Relaxed structures: P63/mcm Ti5Si3(10-10) on Pa-3 PdAs2(110)

4 cells of Ti5Si3(10-10) on 3 of PdAs2(110), with [0001] along [1-11]; the film is strained by +2.0% and −1.1% in the plane and +0.1% along its normal. The learned potential PET-MAD placed the film on the substrate, for up to three pairs of terminations. DFT then relaxed up to 6 Å on each side of the interface, with the rest of the substrate held and the rest of the film rigid, and the same atoms of each slab alone.

The interface (72 As, 36 Pd, 48 Si and 80 Ti atoms), relaxed in r2SCAN+rVV10:
236
Lattice="6.01 8.4995 0 -12.0201 8.4995 0 0 0 38.4" pbc="T T F"
As -6.762 7.328 6.902
As -0.752 7.328 6.902
As -6.762 15.827 6.902
As 0.725 3.03 7.647
As -5.285 11.529 7.647
As 0.725 11.529 7.647
As -0.819 1.123 7.916
Pd -8.903 6.635 7.917
Pd -2.894 6.635 7.917
Pd 3.116 6.635 7.917
As -6.829 9.622 7.916
As -0.819 9.622 7.916
Pd -9.095 10.618 7.939
Pd -3.084 10.618 7.939
Pd 2.926 10.618 7.939
As -5.27 6.436 8.649
As 0.74 6.436 8.649
As -5.27 14.935 8.649
As -2.293 4.354 8.714
As -8.303 12.854 8.714
As -2.293 12.854 8.714
Pd -0.003 4.247 9.788
Pd -6.013 12.746 9.788
Pd -0.003 12.746 9.788
As -9.765 9.473 9.936
As -3.755 9.473 9.936
As 2.254 9.473 9.936
Pd 0.004 0.003 10.028
As -8.299 7.57 10.041
As -2.288 7.569 10.041
As 3.722 7.57 10.041
Pd -6.006 8.503 10.028
Pd 0.004 8.503 10.028
As -3.665 4.263 10.762
As 2.345 4.263 10.762
As -3.665 12.762 10.762
As -0.692 2.176 11.046
As -6.702 10.676 11.046
As -0.692 10.676 11.046
Pd -3.002 2.15 12.023
As -6.708 5.335 11.996
As -0.698 5.336 11.996
Pd -9.011 10.65 12.023
Pd -3.002 10.65 12.023
As -6.708 13.835 11.996
Pd -3.01 6.343 12.055
Pd 3 6.343 12.055
As -5.314 7.303 12.068
As 0.696 7.303 12.068
Pd -3.01 14.842 12.055
As -5.314 15.803 12.068
As 0.699 2.125 13.033
As -5.311 10.624 13.033
As 0.699 10.624 13.033
As -8.316 8.499 13.181
As -2.306 8.5 13.181
As 3.704 8.5 13.181
As -2.317 3.257 14.138
As -3.717 5.215 14.149
As 2.291 5.201 14.142
Pd -0.011 4.231 14.172
Pd -6.019 8.476 14.197
Pd -0.015 8.48 14.156
As -8.325 11.746 14.151
As -2.311 11.747 14.165
Pd -6.015 12.735 14.155
Pd -0.01 12.75 14.167
As -3.712 13.703 14.157
Pd -6.016 16.986 14.188
As -9.737 8.461 15.133
As -3.723 8.452 15.142
As 2.267 8.511 15.106
As -0.669 6.355 15.335
As -6.675 14.886 15.306
As -6.695 6.357 15.374
Pd 3.014 6.413 16.192
Pd -9.025 10.573 16.245
Pd 2.956 10.631 16.234
As 0.643 3.089 16.333
Pd -2.99 6.346 16.255
As -0.729 9.628 16.276
Pd -3.02 10.564 16.258
As -5.341 11.582 16.262
As 0.617 11.632 16.309
Pd -3.028 14.849 16.265
As -0.739 1.106 16.402
As -6.724 9.611 16.359
As -8.259 12.732 17.217
As -2.262 4.206 17.327
As 0.761 6.345 17.346
As -5.305 14.928 17.346
As -5.269 6.397 17.423
As -2.282 12.696 17.425
As 3.651 7.673 18.281
As 2.178 9.617 18.348
As -8.339 7.359 18.444
Pd 0.004 8.454 18.39
As -3.611 9.394 18.391
Pd -6.136 12.81 18.356
Pd -0.109 4.221 18.52
As -2.281 7.379 18.453
As -9.636 9.501 18.46
Pd -6.109 8.508 18.556
Pd -0.099 12.741 18.553
Pd -11.984 8.483 18.689
As 2.378 4.132 19.116
As -3.791 4.196 19.173
As -3.937 12.533 19.25
Ti -4.758 6.651 20.248
Ti -1.934 1.471 20.288
Ti -1.967 10.925 20.298
Ti -2.016 14.096 20.334
Ti 1.1 2.336 20.369
Ti 1.121 5.858 20.413
Ti 4.126 6.562 20.405
Ti -4.85 10.137 20.426
Ti 1.134 10.499 20.543
Ti -7.934 10.464 20.578
Ti -4.955 14.647 20.608
Ti -1.931 6.156 20.7
Ti -9.415 8.288 20.779
Ti -0.436 8.34 20.833
Ti -6.398 12.555 20.899
Si -0.782 3.888 21.032
Si -6.74 8.166 21.055
Si 2.231 8.195 21.211
Si 5.998 8.481 21.188
Si -0.021 12.709 21.155
Si -3.013 8.482 21.266
Si -8.951 12.768 21.407
Ti -3.3 4.018 21.472
Si -3.846 12.414 21.567
Si -0.777 10.261 22.547
Si -3.747 6.162 22.635
Si -0.036 6.431 22.61
Si -9.794 10.24 22.576
Si 2.865 10.36 22.591
Si -6.038 10.655 22.611
Si -6.804 14.458 22.617
Si -3.08 14.836 22.555
Ti -6.398 6.195 22.83
Ti -0.501 1.989 22.859
Ti 1.069 4.071 22.973
Ti 2.578 6.21 22.969
Ti 4.143 8.264 22.991
Ti -4.946 8.353 22.977
Ti -3.387 10.42 23.002
Ti -1.865 12.572 23.014
Ti -7.924 8.795 23.439
Ti -10.899 7.827 23.491
Ti 1.027 8.763 23.534
Ti -4.938 3.499 23.558
Ti -1.852 4.696 23.59
Ti -1.869 7.862 23.576
Ti -7.887 12.018 23.626
Ti -4.987 13.116 23.687
Si -0.486 0.478 25.104
Ti -2.696 1.95 25.118
Si -0.311 3.412 25.11
Si -6.505 4.741 25.112
Si 2.484 4.694 25.128
Ti -8.71 6.204 25.103
Ti -4.147 6.211 25.139
Ti 0.316 6.192 25.126
Si -6.349 7.673 25.098
Si 2.689 7.702 25.128
Si -3.521 8.942 25.138
Ti -10.135 10.434 25.105
Ti -5.71 10.423 25.127
Ti -1.123 10.449 25.108
Si -3.299 11.945 25.14
Ti -7.151 14.716 25.127
Ti -1.904 4.607 26.747
Ti -7.914 8.857 26.747
Ti 1.101 8.857 26.747
Ti -4.909 13.106 26.747
Ti -4.925 3.541 26.75
Ti -10.935 7.791 26.75
Ti -1.92 7.791 26.75
Ti -7.93 12.041 26.75
Ti -0.409 1.949 27.253
Ti 1.092 4.075 27.253
Ti -6.42 6.199 27.253
Ti 2.596 6.199 27.253
Ti -4.918 8.324 27.253
Ti 4.097 8.324 27.253
Ti -3.414 10.448 27.253
Ti -1.913 12.574 27.253
Si -2.983 2.179 27.651
Si -3.846 5.971 27.651
Si -8.993 6.429 27.651
Si 0.022 6.429 27.651
Si -9.856 10.221 27.651
Si -0.841 10.221 27.651
Si -5.988 10.679 27.651
Si -6.851 14.47 27.651
Si 0.005 0.06 29.025
Si -0.828 3.838 29.027
Si -6.005 4.31 29.025
Si 3.01 4.31 29.025
Si -6.838 8.088 29.027
Si 2.177 8.088 29.027
Si -3 8.559 29.025
Si -3.833 12.338 29.027
Ti -3.417 4.075 29.417
Ti -1.913 6.199 29.418
Ti -9.427 8.325 29.417
Ti -0.412 8.325 29.417
Ti -7.923 10.449 29.418
Ti 1.092 10.449 29.418
Ti -6.422 12.575 29.417
Ti -4.918 14.699 29.418
Ti -1.923 1.428 29.966
Ti 1.104 2.468 29.965
Ti -7.933 5.677 29.966
Ti 1.082 5.677 29.966
Ti -4.906 6.718 29.965
Ti 4.109 6.718 29.965
Ti -4.928 9.927 29.966
Ti -1.901 10.967 29.965
Ti -5.613 4.032 31.455
Ti -1.217 4.123 31.456
Ti -11.623 8.281 31.455
Ti -2.608 8.281 31.455
Ti -7.227 8.372 31.456
Ti 1.788 8.372 31.456
Ti -8.618 12.531 31.455
Ti -4.222 12.622 31.456
Si -3.497 2.548 31.56
Si -3.332 5.607 31.561
Si -9.507 6.798 31.56
Si -0.492 6.798 31.56
Si -9.342 9.857 31.561
Si -0.327 9.857 31.561
Si -6.502 11.048 31.56
Si -6.337 14.106 31.561

The strained slab of P63/mcm Ti5Si3(10-10) alone (48 Si and 80 Ti atoms), relaxed in r2SCAN+rVV10:
128
Lattice="6.01 8.4995 0 -12.0201 8.4995 0 0 0 25.6" pbc="T T F"
Ti -2.033 1.478 7.269
Ti 1.181 2.392 7.268
Ti -8.044 5.727 7.268
Ti 0.972 5.728 7.269
Ti -4.83 6.641 7.268
Ti 4.186 6.642 7.268
Ti -5.039 9.977 7.268
Ti -1.824 10.891 7.268
Si -0.008 0.046 7.716
Si -0.845 3.825 7.714
Ti -3.432 4.059 7.733
Si -6.018 4.295 7.715
Si 2.997 4.296 7.716
Ti -1.929 6.184 7.732
Si -6.855 8.073 7.716
Si 2.16 8.074 7.714
Ti -9.442 8.309 7.731
Ti -0.427 8.309 7.733
Si -3.013 8.544 7.715
Ti -7.939 10.434 7.733
Ti 1.076 10.434 7.732
Si -3.85 12.323 7.715
Ti -6.437 12.559 7.731
Ti -4.934 14.684 7.733
Si -3.033 2.183 9.477
Si -3.83 5.936 9.477
Si -9.042 6.434 9.477
Si -0.028 6.433 9.477
Si -9.841 10.184 9.477
Si -0.826 10.185 9.477
Si -6.037 10.683 9.477
Si -6.836 14.434 9.477
Ti -0.427 1.935 9.687
Ti 1.076 4.059 9.687
Ti -6.436 6.184 9.687
Ti 2.578 6.185 9.687
Ti -4.934 8.309 9.687
Ti 4.081 8.309 9.687
Ti -3.431 10.434 9.687
Ti -1.929 12.559 9.687
Ti -4.982 3.563 10.244
Ti -1.881 4.556 10.243
Ti -10.993 7.811 10.245
Ti -1.977 7.813 10.244
Ti -7.891 8.806 10.244
Ti 1.124 8.805 10.243
Ti -7.988 12.061 10.245
Ti -4.886 13.056 10.244
Si -0.54 0.42 11.885
Ti -2.681 1.936 11.93
Si -0.314 3.449 11.885
Si -6.55 4.67 11.885
Si 2.465 4.67 11.885
Ti -8.691 6.185 11.93
Ti -4.183 6.183 11.929
Ti 0.324 6.185 11.93
Si -6.324 7.699 11.885
Si 2.691 7.699 11.885
Si -3.545 8.919 11.885
Ti -10.193 10.433 11.929
Ti -5.686 10.435 11.93
Ti -1.178 10.433 11.929
Si -3.319 11.949 11.885
Ti -7.188 14.683 11.929
Ti -4.943 3.527 13.528
Ti -1.922 4.593 13.525
Ti -10.953 7.777 13.528
Ti -1.938 7.777 13.528
Ti -7.932 8.842 13.525
Ti 1.083 8.842 13.525
Ti -7.948 12.026 13.528
Ti -4.927 13.092 13.525
Ti -0.427 1.935 14.031
Ti 1.074 4.06 14.031
Ti -6.437 6.185 14.031
Ti 2.578 6.185 14.031
Ti -4.936 8.31 14.031
Ti 4.079 8.31 14.031
Ti -3.432 10.434 14.031
Ti -1.931 12.56 14.031
Si -3 2.165 14.429
Si -3.863 5.957 14.428
Si -9.01 6.415 14.429
Si 0.005 6.415 14.429
Si -9.873 10.206 14.428
Si -0.858 10.206 14.428
Si -6.005 10.665 14.429
Si -6.868 14.456 14.428
Si -0.012 0.046 15.803
Si -0.845 3.824 15.805
Si -6.022 4.295 15.803
Si 2.993 4.295 15.803
Si -6.855 8.074 15.805
Si 2.16 8.074 15.805
Si -3.017 8.545 15.803
Si -3.85 12.323 15.805
Ti -3.434 4.061 16.195
Ti -1.93 6.185 16.196
Ti -9.444 8.311 16.195
Ti -0.429 8.311 16.195
Ti -7.94 10.435 16.196
Ti 1.075 10.435 16.196
Ti -6.439 12.561 16.195
Ti -4.935 14.685 16.196
Ti -1.941 1.413 16.744
Ti 1.086 2.454 16.743
Ti -7.951 5.663 16.744
Ti 1.064 5.663 16.744
Ti -4.924 6.703 16.743
Ti 4.091 6.703 16.743
Ti -4.946 9.913 16.744
Ti -1.919 10.953 16.743
Ti -5.631 4.017 18.233
Ti -1.235 4.108 18.234
Ti -11.641 8.267 18.233
Ti -2.626 8.267 18.233
Ti -7.245 8.358 18.234
Ti 1.77 8.358 18.234
Ti -8.636 12.517 18.233
Ti -4.24 12.608 18.234
Si -3.515 2.534 18.338
Si -3.349 5.593 18.339
Si -9.525 6.784 18.338
Si -0.51 6.784 18.338
Si -9.359 9.842 18.339
Si -0.344 9.842 18.339
Si -6.52 11.033 18.338
Si -6.354 14.092 18.339

The interface (72 As, 36 Pd, 48 Si and 80 Ti atoms), relaxed in r2SCAN+rVV10:
236
Lattice="6.01 8.4995 0 -12.0201 8.4995 0 0 0 38.4" pbc="T T F"
As -6.762 7.328 6.944
As -0.752 7.328 6.944
As -6.762 15.827 6.944
As 0.725 3.03 7.689
As -5.285 11.529 7.689
As 0.725 11.529 7.689
As -0.819 1.123 7.958
Pd -8.903 6.635 7.959
Pd -2.894 6.635 7.959
Pd 3.116 6.635 7.959
As -6.829 9.622 7.958
As -0.819 9.622 7.958
Pd -9.095 10.618 7.98
Pd -3.084 10.618 7.98
Pd 2.926 10.618 7.98
As -5.27 6.436 8.691
As 0.74 6.436 8.691
As -5.27 14.935 8.691
As -2.293 4.354 8.756
As -8.303 12.854 8.756
As -2.293 12.854 8.756
Pd -0.003 4.247 9.83
Pd -6.013 12.746 9.83
Pd -0.003 12.746 9.83
As -9.765 9.473 9.978
As -3.755 9.473 9.978
As 2.254 9.473 9.978
Pd 0.004 0.003 10.07
As -8.299 7.57 10.082
As -2.288 7.569 10.082
As 3.722 7.57 10.082
Pd -6.006 8.503 10.07
Pd 0.004 8.503 10.07
As -3.665 4.263 10.804
As 2.345 4.263 10.804
As -3.665 12.762 10.804
As -0.692 2.176 11.087
As -6.702 10.676 11.087
As -0.692 10.676 11.087
As -6.708 5.335 12.038
As -0.698 5.336 12.038
As -6.708 13.835 12.038
Pd -3.002 2.15 12.064
Pd -3.01 6.343 12.096
Pd 3 6.343 12.096
As -5.314 7.303 12.11
As 0.696 7.303 12.11
Pd -9.011 10.65 12.064
Pd -3.002 10.65 12.064
Pd -3.01 14.842 12.096
As -5.314 15.803 12.11
As 0.699 2.125 13.075
As -5.311 10.624 13.075
As 0.699 10.624 13.075
As -8.316 8.499 13.223
As -2.306 8.5 13.223
As 3.704 8.5 13.223
As -2.291 3.272 14.181
Pd -0.004 4.233 14.211
As -3.719 5.201 14.164
As 2.286 5.183 14.188
Pd -6.015 8.49 14.222
Pd -0.003 8.483 14.231
Pd 5.991 8.485 14.223
As -8.324 11.739 14.206
As -2.302 11.736 14.174
Pd -6.02 12.74 14.193
Pd -0.006 12.737 14.199
As -3.713 13.694 14.166
As -3.736 8.443 15.161
As -9.755 8.489 15.172
As 2.289 8.502 15.171
As -6.725 14.861 15.337
As -6.673 6.361 15.366
As -0.718 6.36 15.383
Pd -3.006 14.862 16.224
Pd -2.985 2.183 16.269
Pd -3.038 6.33 16.269
Pd 2.962 6.347 16.267
Pd -9.066 10.576 16.319
Pd -3 10.561 16.268
As -5.311 11.587 16.314
As -0.704 1.114 16.416
As 0.658 3.116 16.417
As -6.725 9.635 16.395
As -0.665 9.582 16.433
As 0.661 11.62 16.357
As -8.313 12.69 17.348
As -2.241 12.693 17.27
As -5.294 14.893 17.328
As -5.242 6.341 17.396
As 0.645 6.358 17.41
As -2.385 4.331 17.549
As 3.625 7.487 18.286
As -8.502 7.597 18.335
As -3.63 9.307 18.31
As 2.424 9.568 18.288
Pd -5.979 12.726 18.42
Pd -0.135 12.774 18.527
Pd -0.095 4.275 18.582
Pd -6.097 8.415 18.551
Pd 0.203 8.54 18.615
As -9.802 9.616 18.561
Pd 5.923 8.377 18.685
As -3.587 13.018 19.228
As -3.895 4.316 19.599
As -1.959 8.309 19.802
As -8.147 12.681 19.794
Si -1.394 3.449 20.444
Si 1.344 4.774 20.445
Ti -0.849 6.183 20.413
Ti -5.184 6.411 20.417
Si 1.491 7.673 20.416
Si 4.455 9.327 20.4
Ti -7.226 10.422 20.445
Ti -2.449 10.725 20.422
Si -4.98 11.615 20.413
Si -1.474 13.521 20.414
Ti -3.909 15.227 20.419
Ti 0.842 2.039 20.487
Si -7.477 7.8 20.536
Si -4.841 9.184 20.485
Ti 3.798 6.537 20.586
Ti 2.131 10.486 20.575
Ti -3.054 4.713 22.046
Ti -0.124 8.991 21.965
Ti -0.082 12.193 22.032
Ti -6.175 13.25 22.035
Ti -3.174 7.964 22.065
Ti -9.105 8.981 22.118
Ti -6.124 16.501 22.076
Ti -9.167 12.177 22.157
Ti -3.175 12.739 22.352
Ti 1.377 6.323 22.548
Ti 2.915 8.48 22.46
Ti -1.595 2.106 22.619
Ti -0.097 4.215 22.596
Ti -7.612 6.331 22.575
Ti -6.114 8.451 22.63
Ti -4.611 10.585 22.62
Si -5.005 6.106 22.938
Si -1.211 6.562 22.933
Si -2.016 10.425 22.929
Si -4.218 15.057 22.937
Si 0.979 1.862 23.003
Si 3.969 6.148 23.024
Si -7.218 10.793 22.988
Si 1.808 10.794 23.001
Si 0.979 8.266 24.315
Si -5.024 12.524 24.322
Si -1.241 12.901 24.312
Si -2.041 3.991 24.368
Si 1.813 4.472 24.388
Si -8.046 8.229 24.377
Si -4.201 8.692 24.378
Si 4.796 8.679 24.363
Ti -4.634 4.223 24.723
Ti -3.11 6.346 24.745
Ti -10.633 8.463 24.746
Ti -1.62 8.476 24.7
Ti -0.123 10.594 24.737
Ti -7.618 12.717 24.735
Ti -6.118 14.847 24.749
Ti -9.129 10.594 24.769
Ti -6.115 6.843 25.245
Ti -3.122 11.109 25.246
Ti -3.127 14.329 25.242
Ti -0.112 2.627 25.28
Ti -0.136 5.828 25.253
Ti 2.885 6.88 25.28
Ti -6.129 10.065 25.275
Ti 2.891 10.076 25.278
Ti -2.349 4.192 26.879
Ti 2.119 4.247 26.88
Si -4.511 5.736 26.879
Si -1.73 6.957 26.879
Ti -8.359 8.441 26.879
Ti 0.656 8.441 26.879
Ti -3.891 8.497 26.88
Ti 5.124 8.497 26.88
Si -10.521 9.985 26.879
Si -1.505 9.985 26.879
Si -7.74 11.207 26.879
Si 1.275 11.207 26.879
Ti -5.354 12.691 26.879
Ti -0.886 12.747 26.88
Si -7.515 14.235 26.879
Si -4.735 15.457 26.879
Ti -0.093 2.616 28.478
Ti -0.134 5.826 28.475
Ti -6.103 6.866 28.478
Ti 2.912 6.866 28.478
Ti -6.144 10.075 28.475
Ti 2.871 10.075 28.475
Ti -3.098 11.116 28.478
Ti -3.14 14.325 28.475
Ti -4.621 4.221 29.054
Ti -3.121 6.346 29.055
Ti -10.631 8.471 29.054
Ti -1.616 8.471 29.054
Ti -9.131 10.596 29.055
Ti -0.116 10.596 29.055
Ti -7.626 12.72 29.054
Ti -6.126 14.845 29.055
Si -2.02 3.975 29.347
Si 1.794 4.47 29.347
Si -8.03 8.225 29.347
Si 0.985 8.225 29.347
Si -4.216 8.719 29.347
Si 4.799 8.719 29.347
Si -5.025 12.474 29.347
Si -1.211 12.969 29.347
Si 0.972 1.861 30.91
Si -5.038 6.111 30.91
Si 3.977 6.111 30.91
Si -1.197 6.581 30.905
Si -2.033 10.36 30.91
Si -7.207 10.831 30.905
Si 1.808 10.831 30.905
Si -4.202 15.081 30.905
Ti -1.616 2.095 31.106
Ti -0.115 4.221 31.106
Ti -7.626 6.345 31.106
Ti 1.389 6.345 31.106
Ti -6.125 8.47 31.106
Ti 2.89 8.47 31.106
Ti -4.621 10.595 31.106
Ti -3.12 12.72 31.106
Ti -3.042 4.695 31.538
Ti -3.196 7.995 31.537
Ti -9.052 8.945 31.538
Ti -0.037 8.945 31.538
Ti -9.206 12.245 31.537
Ti -0.191 12.245 31.537
Ti -6.046 13.195 31.538
Ti -6.201 16.494 31.537

The strained slab of P63/mcm Ti5Si3(10-10) alone (48 Si and 80 Ti atoms), relaxed in r2SCAN+rVV10:
128
Lattice="6.01 8.4995 0 -12.0201 8.4995 0 0 0 25.6" pbc="T T F"
Si -1.516 3.612 7.218
Si 1.265 4.827 7.218
Si -7.526 7.862 7.218
Si 1.489 7.862 7.218
Si -4.745 9.077 7.218
Si 4.27 9.077 7.218
Si -4.521 12.111 7.218
Si -1.74 13.327 7.218
Ti 0.588 2.12 7.326
Ti -0.839 6.319 7.326
Ti -5.422 6.37 7.326
Ti 3.593 6.37 7.326
Ti -6.849 10.569 7.326
Ti -2.417 10.62 7.326
Ti 2.166 10.569 7.326
Ti -3.844 14.819 7.326
Ti -3.111 4.737 8.836
Ti -3.151 7.952 8.836
Ti -9.121 8.987 8.836
Ti -0.106 8.987 8.836
Ti -9.161 12.202 8.836
Ti -0.145 12.202 8.836
Ti -6.116 13.236 8.836
Ti -6.155 16.451 8.836
Ti -1.628 2.095 9.37
Ti -0.126 4.22 9.373
Ti -7.638 6.344 9.37
Ti 1.377 6.344 9.37
Ti -6.136 8.469 9.373
Ti 2.88 8.469 9.373
Ti -4.633 10.594 9.37
Ti -3.13 12.719 9.373
Si 0.964 1.855 9.764
Si -5.046 6.105 9.764
Si 3.969 6.105 9.764
Si -1.215 6.584 9.764
Si -2.041 10.354 9.764
Si -7.225 10.834 9.764
Si 1.79 10.834 9.764
Si -4.22 15.083 9.764
Si -2.051 3.986 11.154
Si 1.8 4.453 11.154
Si -8.061 8.236 11.154
Si 0.954 8.236 11.154
Si -4.21 8.703 11.154
Si 4.805 8.703 11.154
Si -5.056 12.486 11.154
Si -1.205 12.952 11.154
Ti -4.633 4.22 11.541
Ti -3.131 6.345 11.541
Ti -10.643 8.469 11.541
Ti -1.628 8.469 11.541
Ti -9.141 10.594 11.541
Ti -0.126 10.594 11.541
Ti -7.638 12.719 11.541
Ti -6.136 14.844 11.541
Ti -0.116 2.621 12.061
Ti -0.135 5.819 12.061
Ti -6.126 6.87 12.061
Ti 2.889 6.87 12.061
Ti -6.145 10.068 12.061
Ti 2.87 10.068 12.061
Ti -3.121 11.12 12.061
Ti -3.14 14.318 12.061
Ti -2.359 4.19 13.681
Ti 2.108 4.246 13.681
Si -4.521 5.734 13.681
Si -1.74 6.956 13.68
Ti -8.369 8.44 13.681
Ti 0.646 8.44 13.681
Ti -3.902 8.495 13.681
Ti 5.113 8.495 13.681
Si -10.531 9.984 13.681
Si -1.516 9.984 13.681
Si -7.75 11.205 13.68
Si 1.265 11.205 13.68
Ti -5.364 12.69 13.681
Ti -0.897 12.745 13.681
Si -7.526 14.234 13.681
Si -4.745 15.455 13.68
Ti -0.104 2.615 15.279
Ti -0.145 5.824 15.277
Ti -6.114 6.864 15.279
Ti 2.901 6.865 15.279
Ti -6.155 10.074 15.277
Ti 2.86 10.074 15.277
Ti -3.109 11.114 15.279
Ti -3.15 14.323 15.277
Ti -4.632 4.219 15.856
Ti -3.131 6.344 15.856
Ti -10.642 8.469 15.856
Ti -1.627 8.469 15.856
Ti -9.141 10.594 15.856
Ti -0.126 10.594 15.856
Ti -7.637 12.719 15.856
Ti -6.136 14.844 15.856
Si -2.031 3.973 16.149
Si 1.783 4.468 16.148
Si -8.041 8.223 16.149
Si 0.974 8.223 16.149
Si -4.227 8.718 16.148
Si 4.788 8.718 16.148
Si -5.036 12.473 16.149
Si -1.222 12.967 16.148
Si 0.962 1.859 17.712
Si -5.048 6.109 17.712
Si 3.967 6.109 17.712
Si -1.207 6.58 17.707
Si -2.043 10.359 17.712
Si -7.217 10.829 17.707
Si 1.798 10.829 17.707
Si -4.212 15.079 17.707
Ti -1.626 2.094 17.908
Ti -0.125 4.219 17.907
Ti -7.636 6.343 17.908
Ti 1.379 6.344 17.908
Ti -6.135 8.469 17.907
Ti 2.88 8.469 17.907
Ti -4.631 10.593 17.908
Ti -3.13 12.719 17.907
Ti -3.052 4.694 18.339
Ti -3.206 7.993 18.338
Ti -9.062 8.944 18.339
Ti -0.047 8.944 18.339
Ti -9.216 12.243 18.338
Ti -0.201 12.243 18.338
Ti -6.057 13.193 18.339
Ti -6.211 16.493 18.338
